Relaxed surfaces of AlPO4 (P-421c)

Miller indices refer to the conventional cell with roughly a = 9.5 Å, c = 13.0 Å. A slab's termination, or an adsorbate's site, needn't be the most stable one. Unless it was free, the lattice is the bulk crystal's, which may come from another functional.

A (112) slab (30 Al, 120 O and 30 P atoms), relaxed in r2SCAN with the first 72 atoms held:
180
Lattice="13.6834 0 0 0 18.8806 0 0 0 28.2413" pbc="T T F"
O 12.729 2.446 11.428
O 0.955 11.886 11.428
O 7.925 2.414 11.674
O 5.759 11.854 11.674
O 6.531 8.203 11.76
O 7.152 17.644 11.76
O 1.488 2.025 11.853
O 12.196 11.466 11.853
O 0.288 8.175 11.981
O 13.396 17.615 11.981
O 5.161 2.04 12.055
O 8.522 11.481 12.055
O 10.179 2.387 12.688
O 3.504 11.827 12.688
Al 11.863 2.114 12.91
Al 1.82 11.555 12.91
P 8.709 2.12 12.955
P 4.974 11.561 12.955
O 12.196 0.456 13.345
O 1.488 9.896 13.345
O 8.522 0.656 13.371
P 0.392 8.827 13.36
Al 6.423 8.887 13.354
O 5.161 10.097 13.371
Al 7.261 18.327 13.354
P 13.291 18.267 13.36
Al 1.82 1.507 13.488
P 4.974 1.552 13.496
Al 11.863 10.948 13.488
P 8.709 10.992 13.496
O 0.955 0.01 13.744
O 5.759 0.258 13.724
O 3.504 1.272 13.749
O 12.729 9.45 13.744
O 7.925 9.698 13.724
O 10.179 10.712 13.749
O 8.232 3.043 14.077
O 5.451 12.483 14.077
O 12.466 3.156 14.163
O 1.217 12.596 14.163
O 0.769 7.768 14.38
O 12.914 17.208 14.38
O 5.451 2.626 14.474
O 6.072 7.648 14.494
O 8.232 12.066 14.474
O 7.611 17.088 14.494
O 1.217 2.706 14.591
O 12.466 12.146 14.591
O 0.31 5.009 14.796
O 6.554 5.231 14.779
O 13.373 14.45 14.796
O 7.129 14.672 14.779
P 0 3.529 15.006
Al 6.842 3.529 15.006
P 0 12.969 15.006
Al 6.842 12.969 15.006
P 6.449 6.576 15.5
P 7.234 16.016 15.5
Al 0.419 6.567 15.559
Al 13.264 16.007 15.559
O 7.797 6.928 16.142
O 5.887 16.368 16.142
O 12.6 6.896 16.388
O 1.083 16.336 16.388
O 13.373 3.245 16.474
O 0.31 12.685 16.474
O 5.354 6.507 16.567
O 8.329 15.948 16.567
O 7.129 3.216 16.695
O 6.554 12.657 16.695
O 1.68 6.522 16.769
O 12.003 15.963 16.769
O 7.635 3.522 7.681
O 6.047 12.964 7.683
O 1.181 5.738 8.131
O 12.501 15.178 8.131
O 5.816 5.254 8.163
O 7.867 14.695 8.163
O 10.421 6.377 8.555
O 3.264 15.817 8.554
P 6.919 4.247 8.721
P 6.764 13.688 8.722
Al 5.073 6.589 8.832
Al 8.61 16.029 8.833
O 3.399 6.682 8.958
O 10.284 16.12 8.963
P 1.888 6.607 9.2
P 11.795 16.047 9.201
O 1.366 8.036 9.301
O 12.316 17.477 9.301
Al 0.409 4.756 9.446
O 5.92 7.94 9.383
Al 13.275 14.196 9.445
O 7.763 17.381 9.383
O 12.398 5.065 9.549
O 1.287 14.504 9.547
O 7.8 5.173 9.638
O 5.885 14.614 9.639
O 0.748 3.1 9.721
O 6.093 3.399 9.733
P 11.455 6.264 9.699
O 12.935 12.541 9.721
O 7.591 12.839 9.733
P 2.229 15.704 9.698
Al 9.075 6.295 9.758
O 12.297 7.532 9.814
Al 4.608 15.736 9.759
O 1.385 16.971 9.812
O 6.57 0.56 10.081
O 0.296 0.725 10.073
O 8.335 7.848 10.052
O 7.113 10 10.081
O 13.388 10.165 10.072
O 5.348 17.289 10.052
P 6.999 8.514 10.336
Al 13.662 8.475 10.299
Al 0.021 17.915 10.298
P 6.684 17.954 10.336
O 1.498 5.8 10.465
O 12.188 15.241 10.466
P 0.388 2.065 10.786
Al 6.421 2.134 10.835
P 13.295 11.506 10.786
Al 7.262 11.574 10.835
O 10.476 6.077 10.889
O 3.206 15.518 10.889
Al 8.643 6.789 17.677
O 10.4 7.095 17.677
Al 5.041 16.229 17.677
O 3.283 16.536 17.677
O 12.363 0.211 17.79
P 11.906 6.781 17.755
O 5.69 9.335 17.776
O 1.32 9.652 17.79
P 1.777 16.221 17.755
O 7.993 18.775 17.776
O 8.37 5.059 18.031
O 5.313 14.499 18.031
P 7.368 3.885 18.06
Al 13.126 3.925 18.064
P 6.315 13.325 18.06
Al 0.557 13.365 18.064
O 12.059 5.33 18.249
P 1.896 5.896 18.167
Al 5.026 5.857 18.169
O 1.624 14.77 18.249
Al 8.658 15.297 18.17
P 11.787 15.336 18.167
O 3.346 5.46 18.32
O 10.337 14.901 18.32
O 1.013 4.664 18.405
O 12.67 14.104 18.405
O 6.022 4.444 18.554
O 7.661 13.884 18.554
O 12.625 7.802 18.68
O 7.744 7.984 18.67
O 1.058 17.243 18.68
O 5.939 17.425 18.67
O 12.449 2.549 18.927
Al 0.588 8.432 18.948
P 6.292 8.456 18.925
O 1.235 11.989 18.927
P 7.391 17.897 18.925
Al 13.095 17.873 18.948
Al 8.586 1.138 18.976
P 11.894 1.115 18.974
O 7.926 2.77 18.957
P 1.79 10.555 18.974
Al 5.098 10.578 18.976
O 5.757 12.211 18.957
O 10.355 1.195 19.084
O 3.328 10.636 19.084
O 1.56 6.995 19.187
O 5.458 7.194 19.2
O 12.123 16.435 19.187
O 8.225 16.635 19.2
O 7.607 0.04 20.075
O 12.554 0.282 20.117
O 6.076 9.48 20.075
O 1.129 9.722 20.117

A (100) slab (20 Al, 80 O and 20 P atoms), relaxed in r2SCAN:
120
Lattice="9.6756 0 0 0 13.0094 0 0 0 34.2419" pbc="T T F"
O 7.517 2.308 7.386
O 0.404 2.577 7.858
O 0.698 10.351 7.896
P 8.623 2.149 8.307
O 3.161 10.64 8.743
O 9.286 7.521 8.871
Al 9.438 9.251 8.869
P 1.743 10.786 9.001
O 8.724 0.822 9.078
Al 0.74 3.685 9.153
O 0.879 5.414 9.191
O 8.617 3.31 9.541
O 1.275 12.113 9.625
O 8.038 9.907 9.665
P 0.021 6.467 9.913
O 1.153 9.624 10.076
Al 9.602 12.972 10.303
O 1.596 3.058 10.538
O 8.469 5.793 10.538
Al 8.131 4.138 11.031
O 0.811 7.139 11.043
P 8.063 10.403 11.123
O 8.614 11.823 11.176
O 0.395 1.107 11.546
Al 0.864 8.8 11.617
O 6.653 10.387 11.677
P 0.864 2.534 11.795
O 6.583 4.012 11.76
O 8.946 9.451 11.965
O 9.352 3.466 12.104
O 4.565 3.171 12.906
O 4.291 9.598 12.93
O 1.791 2.556 12.989
O 1.899 8.956 12.963
P 5.827 4.011 13.087
Al 5.752 10.528 13.133
O 5.461 5.452 13.445
O 5.391 12.183 13.544
Al 3.269 2.474 13.848
P 3.194 8.937 13.762
O 3.564 7.487 14.076
O 6.707 3.412 14.191
O 3.68 0.835 14.253
O 6.62 9.848 14.489
Al 4.852 6.491 14.706
P 4.862 12.996 14.725
O 2.972 9.717 15.058
O 5.975 0.884 15.267
O 3.112 3.405 15.316
O 6.127 7.525 15.286
Al 6.51 2.492 15.671
P 6.453 8.955 15.718
O 4.389 12.065 15.841
O 4.265 5.509 16.02
Al 3.892 10.475 16.341
P 3.954 4.063 16.413
O 8.01 2.441 16.524
O 7.765 8.943 16.481
O 5.259 3.284 16.612
O 5.323 9.498 16.607
O 0.421 3.22 17.63
O 0.485 10.016 17.635
O 3.172 4.064 17.718
P 8.792 2.442 17.829
O 2.927 10.571 17.76
Al 8.73 9.039 17.901
O 9.103 0.996 18.221
O 9.227 7.45 18.401
P 1.615 10.559 18.524
Al 1.672 4.012 18.571
O 7.95 3.1 18.926
O 1.137 5.62 18.975
O 1.289 11.989 18.956
O 7.81 9.797 19.184
Al 0.014 0.013 19.536
P 0.024 6.518 19.517
O 1.782 9.666 19.753
O 8.518 5.67 19.989
O 1.869 3.093 20.051
O 8.402 12.027 20.166
Al 8.107 4.03 20.393
P 8.032 10.577 20.48
O 0.554 7.332 20.698
O 0.623 1.053 20.796
Al 0.914 8.986 21.108
P 0.989 2.494 21.155
O 9.402 3.333 21.335
O 6.629 3.949 21.252
O 9.129 9.916 21.312
O 6.737 10.558 21.278
O 4.514 3.038 22.138
O 4.108 10.063 22.277
P 5.701 3.97 22.447
O 1.745 2.492 22.482
O 1.815 9.127 22.565
Al 5.702 10.714 22.625
O 5.233 5.398 22.696
O 3.776 7.691 23.066
P 3.225 9.112 23.119
Al 3.293 2.367 23.211
O 5.649 12.375 23.199
O 3.631 0.712 23.704
O 6.434 3.446 23.704
Al 4.764 6.542 23.939
O 5.991 9.89 24.166
P 4.858 0.038 24.329
O 6.113 7.401 24.616
O 3.2 9.607 24.577
O 3.779 3.195 24.701
O 5.717 1.09 25.051
Al 5.578 2.819 25.088
O 3.886 5.683 25.164
P 6.58 8.728 25.241
Al 4.601 10.263 25.373
O 4.448 11.993 25.371
O 7.999 8.874 25.499
P 3.785 4.356 25.935
O 5.535 9.163 26.346
O 5.242 3.928 26.383
O 2.68 4.197 26.856

A (110) slab (20 Al, 80 O and 20 P atoms), relaxed in r2SCAN with the first 36 atoms held:
120
Lattice="13.0094 0 0 0 13.6834 0 0 0 27.4373" pbc="T T F"
O 9.845 1.68 11.253
O 3.34 5.161 11.253
O 3.183 1.488 11.381
O 9.688 5.354 11.381
O 7.373 0.31 11.515
O 0.868 6.531 11.515
O 1.008 0.288 11.688
O 7.513 6.554 11.688
O 3.321 7.925 11.785
O 9.826 12.6 11.785
O 9.669 7.797 11.978
O 3.165 12.729 11.978
Al 8.998 0.419 12.118
Al 2.494 6.423 12.118
P 2.457 0.392 12.166
P 8.962 6.449 12.166
O 2.467 0.769 13.636
O 8.971 6.072 13.636
O 8.971 0.769 13.802
O 2.467 6.072 13.802
Al 2.494 0.419 15.319
P 8.962 0.392 15.272
P 2.457 6.449 15.272
Al 8.998 6.423 15.319
O 3.165 7.797 15.459
O 9.669 12.729 15.459
O 7.513 0.288 15.749
O 1.008 6.554 15.749
O 9.826 7.925 15.652
O 3.321 12.6 15.652
O 0.868 0.31 15.922
O 7.373 6.531 15.922
O 9.688 1.488 16.057
O 3.183 5.354 16.057
O 3.34 1.68 16.185
O 9.845 5.161 16.185
O 8.963 7.664 6.858
O 2.458 12.861 6.858
P 8.949 7.302 8.268
P 2.444 13.223 8.268
O 3.141 0.913 8.599
O 9.646 5.929 8.599
O 9.833 1.118 8.811
O 3.328 5.724 8.811
Al 2.494 7.195 8.876
O 7.512 7.162 8.882
Al 8.999 13.33 8.876
O 1.007 13.363 8.882
O 0.824 7.168 9.085
O 7.329 13.357 9.085
O 9.667 8.352 9.202
O 3.163 12.173 9.202
O 3.385 8.552 9.362
O 9.889 11.973 9.362
O 10.569 3.361 9.55
O 4.065 3.48 9.55
Al 3.95 1.766 9.828
Al 10.454 5.076 9.828
P 10.593 1.907 9.931
P 4.089 4.935 9.931
O 5.615 1.221 10.007
O 12.008 1.375 10.021
O 5.504 5.467 10.021
O 12.12 5.621 10.007
P 6.446 0.001 10.334
P 12.951 6.84 10.334
Al 6.566 6.855 10.255
Al 0.062 13.67 10.255
O 12.124 8.068 10.646
O 5.524 8.229 10.628
O 12.028 12.296 10.628
O 5.62 12.457 10.646
Al 10.464 8.648 10.673
P 4.103 8.737 10.743
P 10.608 11.788 10.743
Al 3.959 11.877 10.673
O 4.065 10.195 11.112
O 10.569 10.33 11.112
O 10.569 10.195 16.326
O 4.065 10.33 16.326
P 10.608 8.737 16.695
P 4.103 11.788 16.695
O 5.62 8.068 16.791
O 12.028 8.229 16.81
Al 3.959 8.648 16.764
Al 10.464 11.877 16.764
O 5.524 12.296 16.81
O 12.124 12.457 16.791
P 12.951 0.001 17.104
P 6.446 6.84 17.104
Al 0.062 6.855 17.183
Al 6.566 13.67 17.183
O 12.12 1.221 17.43
O 5.504 1.375 17.417
O 12.008 5.467 17.417
O 5.615 5.621 17.43
P 4.089 1.907 17.507
P 10.593 4.935 17.507
Al 10.454 1.766 17.609
Al 3.95 5.076 17.609
O 4.065 3.361 17.888
O 10.569 3.48 17.888
O 9.889 8.552 18.076
O 3.385 11.973 18.076
O 3.163 8.352 18.235
O 9.667 12.173 18.235
O 7.329 7.168 18.352
O 0.824 13.357 18.352
O 3.328 1.118 18.627
O 9.833 5.724 18.627
O 1.007 7.162 18.555
Al 8.999 7.195 18.562
Al 2.494 13.33 18.562
O 7.512 13.363 18.555
O 9.646 0.913 18.839
O 3.141 5.929 18.839
P 2.444 7.302 19.17
P 8.949 13.223 19.17
O 2.458 7.664 20.579
O 8.963 12.861 20.579
